Relaxed structures from a DFT study of the etch step *NbF3 + *F → NbF4(g) (the Nb is an adatom, and takes F from the terrace) on Nb(110) with 3.3 F per nm² on its terrace

They can include metastable forms and reference structures, such as a clean host or a free molecule. Learned potentials proposed many of the starting structures, and made any amorphous part.

A slab (F7Nb65), relaxed in r2SCAN+rVV10 with the first 32 atoms held:
72
Lattice="11.4108 0 0 -3.8036 10.7582 0 0 0 22.5" pbc="T T F"
Nb 0.951 1.345 6
Nb 3.804 1.345 6
Nb 6.656 1.345 6
Nb 9.509 1.345 6
Nb 0 4.034 6
Nb 2.853 4.034 6
Nb 5.705 4.034 6
Nb 8.558 4.034 6
Nb -0.951 6.724 6
Nb 1.902 6.724 6
Nb 4.755 6.724 6
Nb 7.607 6.724 6
Nb -1.902 9.413 6
Nb 0.951 9.413 6
Nb 3.804 9.413 6
Nb 6.656 9.413 6
Nb 0 0 8.329
Nb 2.853 0 8.329
Nb 5.705 0 8.329
Nb 8.558 0 8.329
Nb -0.951 2.69 8.329
Nb 1.902 2.69 8.329
Nb 4.755 2.69 8.329
Nb 7.607 2.69 8.329
Nb -1.902 5.379 8.329
Nb 0.951 5.379 8.329
Nb 3.804 5.379 8.329
Nb 6.656 5.379 8.329
Nb -2.853 8.069 8.329
Nb 0 8.069 8.329
Nb 2.853 8.069 8.329
Nb 5.705 8.069 8.329
Nb 3.799 1.334 10.62
Nb 6.659 1.335 10.635
Nb 9.496 1.37 10.633
Nb 2.786 3.958 10.561
Nb 5.729 4.021 10.621
Nb 4.817 6.776 10.605
Nb 6.67 9.424 10.648
Nb 0.937 1.352 10.709
Nb -0.034 4.057 10.729
Nb 8.544 4.067 10.665
Nb -0.943 6.715 10.717
Nb 1.915 6.734 10.668
Nb 7.604 6.72 10.656
Nb -1.907 9.394 10.698
Nb 0.959 9.398 10.693
Nb 3.837 9.406 10.695
Nb 3.773 5.208 12.547
Nb 7.582 2.763 12.811
Nb 5.62 0.068 12.884
Nb 8.601 0.05 12.923
Nb 4.754 2.603 12.88
Nb 0.084 8.012 12.939
Nb -0.906 10.75 12.935
Nb 11.305 0.036 12.997
Nb 1.974 2.612 12.957
Nb 10.392 2.718 12.981
Nb 9.42 5.415 12.965
Nb 5.781 8.047 12.965
Nb 8.532 8.036 12.96
Nb 2.889 8.075 13.068
Nb 6.609 5.437 13.178
Nb 0.984 5.465 13.204
F 0.459 1.743 14.347
F -1.456 9.114 14.292
F 3.259 9.948 14.268
F -0.6 4.383 14.361
Nb 3.682 5.857 14.834
F 4.495 7.806 14.752
F 5.781 5.655 15.144
F 1.839 5.248 15.314

A slab (F7Nb65), relaxed in r2SCAN+rVV10 with the first 32 atoms held:
72
Lattice="11.4108 0 0 -3.8036 10.7582 0 0 0 22.5" pbc="T T F"
Nb 0.951 1.345 6
Nb 3.804 1.345 6
Nb 6.656 1.345 6
Nb 9.509 1.345 6
Nb 0 4.034 6
Nb 2.853 4.034 6
Nb 5.705 4.034 6
Nb 8.558 4.034 6
Nb -0.951 6.724 6
Nb 1.902 6.724 6
Nb 4.755 6.724 6
Nb 7.607 6.724 6
Nb -1.902 9.413 6
Nb 0.951 9.413 6
Nb 3.804 9.413 6
Nb 6.656 9.413 6
Nb 0 0 8.329
Nb 2.853 0 8.329
Nb 5.705 0 8.329
Nb 8.558 0 8.329
Nb -0.951 2.69 8.329
Nb 1.902 2.69 8.329
Nb 4.755 2.69 8.329
Nb 7.607 2.69 8.329
Nb -1.902 5.379 8.329
Nb 0.951 5.379 8.329
Nb 3.804 5.379 8.329
Nb 6.656 5.379 8.329
Nb -2.853 8.069 8.329
Nb 0 8.069 8.329
Nb 2.853 8.069 8.329
Nb 5.705 8.069 8.329
Nb 9.517 1.339 10.621
Nb 2.83 4.016 10.617
Nb 8.563 4.03 10.62
Nb 7.604 6.7 10.643
Nb 1.871 6.754 10.63
Nb 4.798 6.752 10.619
Nb 0.936 9.427 10.649
Nb 0.966 1.335 10.674
Nb 6.66 1.323 10.697
Nb 3.801 1.355 10.663
Nb 5.734 4.007 10.669
Nb -0.015 4.054 10.694
Nb -0.969 6.733 10.699
Nb -1.901 9.415 10.677
Nb 3.795 9.41 10.695
Nb 6.662 9.389 10.65
Nb 3.85 5.514 12.691
Nb 10.41 2.636 12.836
Nb 7.707 2.608 12.946
Nb 1.921 2.724 12.932
Nb 9.444 5.385 12.933
Nb 8.46 8.076 12.945
Nb 1.835 10.741 12.945
Nb 7.579 10.739 12.865
Nb 2.868 0.059 12.983
Nb 4.642 2.754 13.012
Nb 6.724 5.342 13.005
Nb 0.984 5.476 12.988
Nb 5.773 8.023 12.988
Nb 0.005 8.108 12.997
Nb 2.797 8.124 12.996
Nb 4.85 10.7 12.972
F 7.121 0.893 14.287
F 6.349 3.548 14.32
F -0.56 6.371 14.33
F 4.3 9.049 14.342
F -1.533 9.102 14.324
F 1.317 4.089 14.744
Nb 3.313 4.576 14.908
F 4.667 4.894 16.186

A slab (F7Nb65), relaxed in r2SCAN+rVV10 with the first 32 atoms held:
72
Lattice="11.4108 0 0 -3.8036 10.7582 0 0 0 22.5" pbc="T T F"
Nb 0.951 1.345 6
Nb 3.804 1.345 6
Nb 6.656 1.345 6
Nb 9.509 1.345 6
Nb 0 4.034 6
Nb 2.853 4.034 6
Nb 5.705 4.034 6
Nb 8.558 4.034 6
Nb -0.951 6.724 6
Nb 1.902 6.724 6
Nb 4.755 6.724 6
Nb 7.607 6.724 6
Nb -1.902 9.413 6
Nb 0.951 9.413 6
Nb 3.804 9.413 6
Nb 6.656 9.413 6
Nb 0 0 8.329
Nb 2.853 0 8.329
Nb 5.705 0 8.329
Nb 8.558 0 8.329
Nb -0.951 2.69 8.329
Nb 1.902 2.69 8.329
Nb 4.755 2.69 8.329
Nb 7.607 2.69 8.329
Nb -1.902 5.379 8.329
Nb 0.951 5.379 8.329
Nb 3.804 5.379 8.329
Nb 6.656 5.379 8.329
Nb -2.853 8.069 8.329
Nb 0 8.069 8.329
Nb 2.853 8.069 8.329
Nb 5.705 8.069 8.329
Nb 9.507 1.351 10.628
Nb 2.836 4.033 10.608
Nb -0.967 6.72 10.648
Nb 1.906 6.747 10.642
Nb 4.778 6.742 10.63
Nb 6.648 9.4 10.649
Nb 0.94 1.349 10.675
Nb 3.795 1.336 10.656
Nb 6.669 1.323 10.683
Nb -0.025 4.045 10.692
Nb 5.722 4.015 10.672
Nb 8.535 4.047 10.668
Nb 7.602 6.722 10.654
Nb -1.901 9.406 10.665
Nb 0.972 9.393 10.673
Nb 3.823 9.411 10.716
Nb 3.757 5.32 12.717
Nb 8.554 8.017 12.839
Nb -0.002 8.068 12.839
Nb 8.645 0.006 12.902
Nb 7.629 2.644 12.929
Nb 1.945 2.674 12.933
Nb 4.668 2.658 12.898
Nb 0.897 5.413 12.948
Nb 9.463 5.362 12.925
Nb -3.803 10.757 12.942
Nb -0.914 10.753 12.88
Nb 5.64 0.047 12.995
Nb 10.409 2.667 12.979
Nb 5.743 7.987 13.013
Nb 6.673 5.357 13.112
Nb 2.775 8.048 13.164
F 0.525 1.678 14.324
F 6.168 1.785 14.319
F -0.485 4.362 14.323
F 3.4 9.979 14.316
Nb 4.556 6.381 14.941
F 6.279 5.332 15.232
F 5.637 8.108 15.166
F 2.973 7.582 15.284

A slab (F3Nb64), relaxed in r2SCAN+rVV10 with the first 32 atoms held:
67
Lattice="11.4108 0 0 -3.8036 10.7582 0 0 0 22.5" pbc="T T F"
Nb 0.951 1.345 6
Nb 3.804 1.345 6
Nb 6.656 1.345 6
Nb 9.509 1.345 6
Nb 0 4.034 6
Nb 2.853 4.034 6
Nb 5.705 4.034 6
Nb 8.558 4.034 6
Nb -0.951 6.724 6
Nb 1.902 6.724 6
Nb 4.755 6.724 6
Nb 7.607 6.724 6
Nb -1.902 9.413 6
Nb 0.951 9.413 6
Nb 3.804 9.413 6
Nb 6.656 9.413 6
Nb 0 0 8.329
Nb 2.853 0 8.329
Nb 5.705 0 8.329
Nb 8.558 0 8.329
Nb -0.951 2.69 8.329
Nb 1.902 2.69 8.329
Nb 4.755 2.69 8.329
Nb 7.607 2.69 8.329
Nb -1.902 5.379 8.329
Nb 0.951 5.379 8.329
Nb 3.804 5.379 8.329
Nb 6.656 5.379 8.329
Nb -2.853 8.069 8.329
Nb 0 8.069 8.329
Nb 2.853 8.069 8.329
Nb 5.705 8.069 8.329
Nb 1.911 6.712 10.629
Nb 7.599 6.731 10.637
Nb 0.974 9.386 10.631
Nb 6.67 9.406 10.636
Nb 3.81 1.347 10.676
Nb 6.665 1.347 10.692
Nb 0.946 1.351 10.705
Nb 9.502 1.354 10.667
Nb -0.018 4.035 10.709
Nb 2.841 4.046 10.655
Nb 5.688 4.037 10.666
Nb 8.535 4.059 10.654
Nb -0.961 6.724 10.674
Nb 4.757 6.724 10.651
Nb -1.889 9.418 10.668
Nb 3.823 9.407 10.654
Nb -0.83 10.694 12.844
Nb 4.873 10.719 12.842
Nb 1.969 2.677 12.935
Nb 4.708 2.711 12.93
Nb 3.754 5.363 12.904
Nb 6.6 5.416 12.882
Nb 9.384 5.416 12.918
Nb 2.873 8.028 12.871
Nb 0.049 8.057 12.854
Nb 5.739 8.081 12.89
Nb 8.535 8.087 12.891
Nb -0.005 0.017 12.972
Nb 7.585 2.729 12.953
Nb 10.368 2.725 12.989
Nb 0.926 5.379 12.956
Nb 1.929 10.728 12.956
F 6.203 1.641 14.304
F 0.504 1.729 14.309
F -0.528 4.429 14.309

A slab (F3Nb64), relaxed in r2SCAN+rVV10 with the first 32 atoms held:
67
Lattice="11.4108 0 0 -3.8036 10.7582 0 0 0 22.5" pbc="T T F"
Nb 0.951 1.345 6
Nb 3.804 1.345 6
Nb 6.656 1.345 6
Nb 9.509 1.345 6
Nb 0 4.034 6
Nb 2.853 4.034 6
Nb 5.705 4.034 6
Nb 8.558 4.034 6
Nb -0.951 6.724 6
Nb 1.902 6.724 6
Nb 4.755 6.724 6
Nb 7.607 6.724 6
Nb -1.902 9.413 6
Nb 0.951 9.413 6
Nb 3.804 9.413 6
Nb 6.656 9.413 6
Nb 0 0 8.329
Nb 2.853 0 8.329
Nb 5.705 0 8.329
Nb 8.558 0 8.329
Nb -0.951 2.69 8.329
Nb 1.902 2.69 8.329
Nb 4.755 2.69 8.329
Nb 7.607 2.69 8.329
Nb -1.902 5.379 8.329
Nb 0.951 5.379 8.329
Nb 3.804 5.379 8.329
Nb 6.656 5.379 8.329
Nb -2.853 8.069 8.329
Nb 0 8.069 8.329
Nb 2.853 8.069 8.329
Nb 5.705 8.069 8.329
Nb 6.656 1.348 10.639
Nb 0.941 1.352 10.628
Nb -0.953 6.723 10.64
Nb 4.778 6.707 10.624
Nb 3.788 1.347 10.678
Nb 9.506 1.34 10.653
Nb 0.003 4.038 10.653
Nb 2.853 4.035 10.689
Nb 5.71 4.025 10.655
Nb 8.563 4.031 10.672
Nb 1.902 6.725 10.673
Nb 7.618 6.722 10.655
Nb -1.909 9.428 10.678
Nb 0.942 9.42 10.701
Nb 3.803 9.412 10.673
Nb 6.655 9.412 10.689
Nb 10.449 2.696 12.84
Nb 2.949 8 12.818
Nb 8.497 0.034 12.922
Nb 2.768 0.06 12.94
Nb 4.813 2.642 12.853
Nb 7.587 2.651 12.901
Nb -1.871 5.411 12.901
Nb 0.899 5.425 12.921
Nb 6.672 5.367 12.887
Nb -2.789 8.029 12.852
Nb -0.001 0.046 12.959
Nb 5.691 0.027 12.971
Nb 1.857 2.674 12.959
Nb 3.836 5.39 12.96
Nb 5.704 8.033 12.96
Nb -0.03 8.073 12.971
F 2.412 4.362 14.296
F 0.489 9.74 14.315
F 6.201 9.719 14.296

A slab (F3Nb64), relaxed in r2SCAN+rVV10 with the first 32 atoms held:
67
Lattice="11.4108 0 0 -3.8036 10.7582 0 0 0 22.5" pbc="T T F"
Nb 0.951 1.345 6
Nb 3.804 1.345 6
Nb 6.656 1.345 6
Nb 9.509 1.345 6
Nb 0 4.034 6
Nb 2.853 4.034 6
Nb 5.705 4.034 6
Nb 8.558 4.034 6
Nb -0.951 6.724 6
Nb 1.902 6.724 6
Nb 4.755 6.724 6
Nb 7.607 6.724 6
Nb -1.902 9.413 6
Nb 0.951 9.413 6
Nb 3.804 9.413 6
Nb 6.656 9.413 6
Nb 0 0 8.329
Nb 2.853 0 8.329
Nb 5.705 0 8.329
Nb 8.558 0 8.329
Nb -0.951 2.69 8.329
Nb 1.902 2.69 8.329
Nb 4.755 2.69 8.329
Nb 7.607 2.69 8.329
Nb -1.902 5.379 8.329
Nb 0.951 5.379 8.329
Nb 3.804 5.379 8.329
Nb 6.656 5.379 8.329
Nb -2.853 8.069 8.329
Nb 0 8.069 8.329
Nb 2.853 8.069 8.329
Nb 5.705 8.069 8.329
Nb 3.813 1.338 10.627
Nb 9.508 1.341 10.641
Nb 1.905 6.725 10.64
Nb 7.585 6.74 10.621
Nb 0.966 1.342 10.677
Nb 6.658 1.348 10.652
Nb 0.009 4.028 10.701
Nb 2.861 4.021 10.678
Nb 5.707 4.036 10.689
Nb 8.56 4.036 10.671
Nb -0.951 6.723 10.671
Nb 4.746 6.725 10.653
Nb -1.903 9.413 10.689
Nb 0.948 9.41 10.653
Nb 3.8 9.415 10.67
Nb 6.651 9.422 10.654
Nb 9.413 5.448 12.812
Nb 1.916 10.749 12.839
Nb 8.579 0.039 12.901
Nb 11.351 0.048 12.852
Nb 1.988 2.629 12.937
Nb 7.669 2.657 12.919
Nb 3.741 5.418 12.852
Nb 0.051 8.022 12.92
Nb 2.822 8.034 12.9
Nb 5.691 8.078 12.884
Nb 2.897 0.015 12.959
Nb 4.756 2.642 12.959
Nb -0.936 2.663 12.971
Nb 0.98 5.373 12.97
Nb 6.655 5.413 12.957
Nb 8.526 8.059 12.957
F 0.463 3.707 14.314
F 6.163 3.727 14.294
F -1.459 9.084 14.294

A slab (F7Nb65), relaxed in r2SCAN+rVV10 with the first 32 atoms held:
72
Lattice="11.4108 0 0 -3.8036 10.7582 0 0 0 22.5" pbc="T T F"
Nb 0.951 1.345 6
Nb 3.804 1.345 6
Nb 6.656 1.345 6
Nb 9.509 1.345 6
Nb 0 4.034 6
Nb 2.853 4.034 6
Nb 5.705 4.034 6
Nb 8.558 4.034 6
Nb -0.951 6.724 6
Nb 1.902 6.724 6
Nb 4.755 6.724 6
Nb 7.607 6.724 6
Nb -1.902 9.413 6
Nb 0.951 9.413 6
Nb 3.804 9.413 6
Nb 6.656 9.413 6
Nb 0 0 8.329
Nb 2.853 0 8.329
Nb 5.705 0 8.329
Nb 8.558 0 8.329
Nb -0.951 2.69 8.329
Nb 1.902 2.69 8.329
Nb 4.755 2.69 8.329
Nb 7.607 2.69 8.329
Nb -1.902 5.379 8.329
Nb 0.951 5.379 8.329
Nb 3.804 5.379 8.329
Nb 6.656 5.379 8.329
Nb -2.853 8.069 8.329
Nb 0 8.069 8.329
Nb 2.853 8.069 8.329
Nb 5.705 8.069 8.329
Nb 3.812 1.326 10.641
Nb 6.665 1.337 10.619
Nb 0.921 1.361 10.645
Nb 9.483 1.359 10.615
Nb -0.957 6.726 10.633
Nb 1.919 6.725 10.645
Nb 4.778 6.709 10.645
Nb 2.862 4.042 10.67
Nb 5.712 4.019 10.689
Nb -0.016 4.063 10.675
Nb 8.534 4.061 10.679
Nb 7.609 6.722 10.653
Nb -1.892 9.409 10.692
Nb 0.977 9.389 10.715
Nb 3.809 9.41 10.691
Nb 6.643 9.405 10.667
Nb 8.53 0.084 12.838
Nb 1.882 2.634 12.802
Nb 4.798 2.556 12.815
Nb 11.339 0.119 12.897
Nb 7.655 2.651 12.875
Nb -1.878 5.425 12.936
Nb 0.952 5.452 12.944
Nb -2.771 8.046 12.918
Nb 0.018 8.009 12.931
Nb 5.748 8.086 12.935
Nb 2.786 0.044 12.977
Nb 5.645 0.035 12.974
Nb 10.413 2.71 12.962
Nb 3.82 5.337 12.978
Nb 6.742 5.395 13.136
Nb 2.947 7.955 13.095
F -0.368 4.352 14.312
F 0.431 9.687 14.321
F -2.499 9.768 14.285
Nb 4.82 6.758 15.039
F 6.028 8.388 15.12
F 3.719 5.057 15.165
F 3.158 7.926 15.249
F 6.457 5.558 15.252

A slab (F7Nb65), relaxed in r2SCAN+rVV10 with the first 32 atoms held:
72
Lattice="11.4108 0 0 -3.8036 10.7582 0 0 0 22.5" pbc="T T F"
Nb 0.951 1.345 6
Nb 3.804 1.345 6
Nb 6.656 1.345 6
Nb 9.509 1.345 6
Nb 0 4.034 6
Nb 2.853 4.034 6
Nb 5.705 4.034 6
Nb 8.558 4.034 6
Nb -0.951 6.724 6
Nb 1.902 6.724 6
Nb 4.755 6.724 6
Nb 7.607 6.724 6
Nb -1.902 9.413 6
Nb 0.951 9.413 6
Nb 3.804 9.413 6
Nb 6.656 9.413 6
Nb 0 0 8.329
Nb 2.853 0 8.329
Nb 5.705 0 8.329
Nb 8.558 0 8.329
Nb -0.951 2.69 8.329
Nb 1.902 2.69 8.329
Nb 4.755 2.69 8.329
Nb 7.607 2.69 8.329
Nb -1.902 5.379 8.329
Nb 0.951 5.379 8.329
Nb 3.804 5.379 8.329
Nb 6.656 5.379 8.329
Nb -2.853 8.069 8.329
Nb 0 8.069 8.329
Nb 2.853 8.069 8.329
Nb 5.705 8.069 8.329
Nb 2.807 3.939 10.564
Nb 5.732 4.025 10.637
Nb 1.883 6.722 10.646
Nb 7.608 6.739 10.638
Nb 4.82 6.802 10.563
Nb 6.672 9.423 10.64
Nb 0.951 1.342 10.709
Nb 3.836 1.316 10.65
Nb 6.642 1.344 10.663
Nb 9.468 1.365 10.661
Nb -0.029 4.049 10.732
Nb 8.541 4.07 10.676
Nb -0.956 6.721 10.698
Nb -1.877 9.413 10.7
Nb 0.984 9.389 10.679
Nb 3.807 9.416 10.683
Nb 3.805 5.346 12.496
Nb 8.593 0.021 12.851
Nb 2.018 2.588 12.929
Nb 7.549 2.73 12.85
Nb 9.41 5.443 12.938
Nb 5.748 8.106 12.881
Nb 8.529 8.081 12.937
Nb 1.938 10.733 12.891
Nb -0.816 10.755 12.942
Nb 11.315 0.073 12.984
Nb 10.385 2.734 12.975
Nb 0.1 8.003 12.95
Nb 4.71 2.677 13.147
Nb 0.926 5.42 13.13
Nb 6.624 5.477 13.092
Nb 2.864 7.975 13.109
F 0.473 1.768 14.317
F -0.631 4.387 14.346
F -1.433 9.108 14.275
Nb 3.843 5.348 14.903
F 5.853 5.686 15.141
F 4.353 3.38 15.187
F 1.874 4.953 15.168
F 3.439 7.333 15.159

A slab (F7Nb65), relaxed in r2SCAN+rVV10 with the first 32 atoms held:
72
Lattice="11.4108 0 0 -3.8036 10.7582 0 0 0 22.5" pbc="T T F"
Nb 0.951 1.345 6
Nb 3.804 1.345 6
Nb 6.656 1.345 6
Nb 9.509 1.345 6
Nb 0 4.034 6
Nb 2.853 4.034 6
Nb 5.705 4.034 6
Nb 8.558 4.034 6
Nb -0.951 6.724 6
Nb 1.902 6.724 6
Nb 4.755 6.724 6
Nb 7.607 6.724 6
Nb -1.902 9.413 6
Nb 0.951 9.413 6
Nb 3.804 9.413 6
Nb 6.656 9.413 6
Nb 0 0 8.329
Nb 2.853 0 8.329
Nb 5.705 0 8.329
Nb 8.558 0 8.329
Nb -0.951 2.69 8.329
Nb 1.902 2.69 8.329
Nb 4.755 2.69 8.329
Nb 7.607 2.69 8.329
Nb -1.902 5.379 8.329
Nb 0.951 5.379 8.329
Nb 3.804 5.379 8.329
Nb 6.656 5.379 8.329
Nb -2.853 8.069 8.329
Nb 0 8.069 8.329
Nb 2.853 8.069 8.329
Nb 5.705 8.069 8.329
Nb 3.807 1.329 10.642
Nb 6.661 1.326 10.628
Nb 9.482 1.354 10.62
Nb 2.842 4.009 10.621
Nb -0.971 6.716 10.645
Nb 1.916 6.721 10.642
Nb 0.927 1.364 10.661
Nb 5.72 4.013 10.664
Nb -0.018 4.053 10.683
Nb 8.537 4.053 10.678
Nb 4.779 6.724 10.655
Nb 7.588 6.729 10.662
Nb -1.901 9.408 10.695
Nb 0.969 9.392 10.713
Nb 3.814 9.397 10.71
Nb 6.656 9.428 10.652
Nb 8.548 0.028 12.822
Nb 4.772 2.591 12.848
Nb 3.825 5.312 12.827
Nb 11.325 0.091 12.892
Nb 1.921 2.667 12.865
Nb 7.622 2.667 12.851
Nb -1.892 5.427 12.934
Nb 0.051 7.981 12.895
Nb 8.549 8.068 12.913
Nb 5.644 0.038 12.964
Nb 2.78 0.054 12.978
Nb 10.424 2.697 12.963
Nb 0.952 5.421 12.97
Nb 5.719 8.033 12.973
Nb 6.697 5.35 13.152
Nb 2.891 7.923 13.156
F -0.419 4.348 14.324
F 0.422 9.678 14.291
F -2.463 9.751 14.279
F 5.693 7.948 15.093
Nb 4.514 6.278 15.192
F 6.383 5.484 15.27
F 3.151 7.812 15.254
F 3.627 5.101 16.36
